Relaxed structures: Fd-3m LaRh2(100) on I4mm BaSrTi2O6(110) [perovskite (100)]

1 cell of LaRh2(100) on 1 of BaSrTi2O6(110), with [01-1] along [1-11]; the film is strained by +3.9% and +3.4% in the plane and −4.9% along its normal. The learned potential PET-MAD placed the film on the substrate, for up to three pairs of terminations. DFT then relaxed up to 6 Å on each side of the interface, with the rest of the substrate held and the rest of the film rigid, and the same atoms of each slab alone.

The interface (5 Ba, 7 La, 30 O, 14 Rh, 5 Sr and 10 Ti atoms), relaxed in r2SCAN+rVV10:
71
Lattice="5.5915 0 0 -0.0288 5.5914 0 0 0 44.8" pbc="T T F"
O 2.719 0.034 6.72
Ba 2.768 2.816 6.709
O 5.54 2.867 6.72
Sr 0 0.008 6.994
Ti 2.793 0.007 8.617
O 4.146 1.434 8.628
O 1.347 1.451 8.644
Ti -0.013 2.805 8.616
O 4.117 4.235 8.642
O 1.335 4.23 8.66
O 2.752 0.059 10.647
O 5.513 2.838 10.647
Ba 5.572 0.024 10.674
Sr 2.778 2.807 10.669
O 1.331 1.457 12.603
O 4.134 1.45 12.598
Ti -0.013 2.795 12.603
O 1.324 4.246 12.608
O 4.112 4.253 12.603
Ti 2.768 5.59 12.603
O 2.739 0.049 14.575
Sr 5.584 0.007 14.575
Ba 2.758 2.819 14.575
O 5.528 2.852 14.575
O 1.331 1.457 16.547
Ti -0.013 2.795 16.547
O 1.324 4.246 16.542
O 4.112 4.253 16.547
Ti 2.768 5.59 16.547
O 4.134 1.45 16.552
Ba 5.568 0.024 18.518
O 2.747 0.056 18.518
Sr 2.774 2.803 18.518
O 5.521 2.845 18.518
Ti 5.548 2.826 20.433
Ti 2.765 0.017 20.454
O 1.342 1.444 20.517
O 4.152 1.439 20.52
O 1.335 4.231 20.504
O 4.128 4.232 20.503
Sr 5.556 0.035 22.368
O 2.751 0.031 22.48
Ba 2.745 2.798 22.462
O 5.538 2.886 22.516
O 1.265 1.406 24.449
O 4.227 1.404 24.448
Ti 5.539 2.835 24.361
Ti 2.732 5.502 24.367
O 1.279 4.29 24.549
O 4.19 4.293 24.535
Rh 2.751 1.726 26.047
La 5.554 0.097 26.25
Rh 1.299 2.994 27.658
Rh 4.218 2.986 27.65
La 2.761 0.154 28.506
Rh 5.556 1.666 29.415
Rh 5.531 4.53 29.401
La 2.753 3.045 30.347
Rh 1.371 0.326 31.238
Rh 4.172 0.325 31.241
La 5.552 3.123 32.148
Rh 2.76 1.723 33.054
Rh 2.755 4.523 33.055
La 5.473 0.328 33.96
Rh 4.174 3.132 34.877
Rh 1.487 3.12 34.972
La 2.602 0.384 35.792
Rh 5.516 1.688 36.605
Rh -0.009 4.547 36.567
La 3.132 3.24 37.858
Rh 3.905 0.118 38.138

The strained slab of Fd-3m LaRh2(100) alone (7 La and 14 Rh atoms), relaxed in r2SCAN+rVV10:
21
Lattice="5.5915 0 0 -0.0288 5.5914 0 0 0 25.6" pbc="T T F"
Rh 2.842 1.319 6.841
La 5.492 0.642 7.146
Rh 1.373 3.056 8.291
Rh 4.11 3.09 8.316
La 2.729 0.112 9.164
Rh 5.528 4.583 9.964
Rh 5.542 1.724 10.06
La 2.746 3.003 10.95
Rh 1.365 0.295 11.872
Rh 4.165 0.294 11.875
La 5.545 3.091 12.782
Rh 2.753 1.692 13.688
Rh 2.748 4.492 13.688
La 5.466 0.297 14.594
Rh 4.167 3.101 15.511
Rh 1.48 3.089 15.606
La 2.596 0.353 16.425
Rh 5.509 1.657 17.239
Rh -0.015 4.516 17.2
La 3.125 3.209 18.491
Rh 3.898 0.087 18.771

The interface (5 Ba, 7 La, 30 O, 14 Rh, 5 Sr and 10 Ti atoms), relaxed in r2SCAN+rVV10:
71
Lattice="5.5915 0 0 -0.0288 5.5914 0 0 0 44.8" pbc="T T F"
Ba 2.768 2.816 6.942
O 2.719 0.034 6.953
O 5.54 2.867 6.953
Sr 0 0.008 7.228
Ti -0.013 2.805 8.85
Ti 2.793 0.007 8.85
O 4.146 1.434 8.861
O 1.347 1.451 8.878
O 1.335 4.23 8.894
O 4.117 4.235 8.875
Ba 5.572 0.024 10.907
O 2.752 0.059 10.88
Sr 2.778 2.807 10.903
O 5.513 2.838 10.88
O 1.331 1.457 12.836
O 4.134 1.45 12.831
Ti -0.013 2.795 12.836
O 1.324 4.246 12.842
O 4.112 4.253 12.836
Ti 2.768 5.59 12.836
O 2.739 0.049 14.808
Sr 5.584 0.007 14.808
Ba 2.758 2.819 14.808
O 5.528 2.852 14.808
O 1.331 1.457 16.78
O 4.134 1.45 16.785
Ti -0.013 2.795 16.78
O 1.324 4.246 16.775
O 4.112 4.253 16.78
Ti 2.768 5.59 16.78
Ba 5.568 0.024 18.752
O 2.747 0.056 18.752
Sr 2.774 2.803 18.752
O 5.521 2.845 18.752
Ti 2.766 0.029 20.655
O 1.349 1.443 20.743
O 4.144 1.436 20.747
Ti 5.549 2.825 20.708
O 4.122 4.24 20.745
O 1.332 4.242 20.751
Sr 5.553 0.037 22.577
O 2.751 0.045 22.708
Ba 2.742 2.837 22.734
O 5.536 2.835 22.751
Ti 2.752 0.043 24.529
O 1.313 1.373 24.729
Ti 5.534 2.834 24.686
O 4.163 4.304 24.724
O 4.156 1.396 24.759
O 1.321 4.283 24.756
La 5.547 0.033 26.329
Rh 1.308 2.798 27.201
Rh 4.122 2.779 27.216
La 2.721 5.554 28.366
Rh 5.537 1.424 29.036
Rh 5.511 4.149 29.031
La 2.724 2.771 30.02
Rh 1.318 5.575 30.843
Rh 4.112 5.578 30.845
La 5.521 2.782 31.773
Rh 2.73 1.383 32.679
Rh 2.724 4.183 32.68
La 5.505 5.575 33.642
Rh 1.387 2.778 34.536
Rh 4.08 2.78 34.53
La 2.709 5.579 35.416
Rh 5.529 1.471 36.323
Rh 5.517 4.083 36.329
La 2.731 2.784 37.51
Rh 1.394 5.579 37.891
Rh 4.046 5.567 37.89

The strained slab of Fd-3m LaRh2(100) alone (7 La and 14 Rh atoms), relaxed in r2SCAN+rVV10:
21
Lattice="5.5915 0 0 -0.0288 5.5914 0 0 0 25.6" pbc="T T F"
La 5.521 0.985 6.908
Rh 4.026 2.74 7.948
Rh 1.415 2.753 7.947
La 2.7 5.486 8.911
Rh 5.504 4.243 9.655
Rh 5.525 1.439 9.79
La 2.72 2.726 10.739
Rh 1.308 5.564 11.532
Rh 4.1 5.568 11.529
La 5.516 2.792 12.469
Rh 2.724 1.392 13.375
Rh 2.719 4.192 13.376
La 5.499 5.585 14.338
Rh 1.381 2.788 15.232
Rh 4.074 2.79 15.227
La 2.703 5.589 16.113
Rh 5.524 1.481 17.02
Rh 5.512 4.093 17.026
La 2.725 2.794 18.206
Rh 1.388 5.589 18.588
Rh 4.04 5.576 18.586

The strained slab of Fd-3m LaRh2(100) alone (7 La and 14 Rh atoms), relaxed in r2SCAN+rVV10:
21
Lattice="5.5915 0 0 -0.0288 5.5914 0 0 0 25.6" pbc="T T F"
Rh 1.318 1.837 7.107
Rh 4.199 1.86 7.108
La 5.528 4.648 7.475
Rh 2.767 0.395 8.724
Rh 2.745 3.302 8.725
La 5.553 1.851 9.566
Rh 1.272 4.647 10.445
Rh 4.213 4.643 10.444
La 2.757 1.847 11.369
Rh 5.554 0.45 12.33
Rh 5.549 3.25 12.331
La 2.741 4.642 13.236
Rh 1.365 1.848 14.157
Rh 4.153 1.847 14.159
La 5.536 4.647 14.991
Rh 2.762 0.446 15.998
Rh 2.751 3.241 16.002
La 5.552 1.847 16.72
Rh 1.236 4.634 17.681
Rh 4.245 4.647 17.684
La 2.757 1.839 18.471
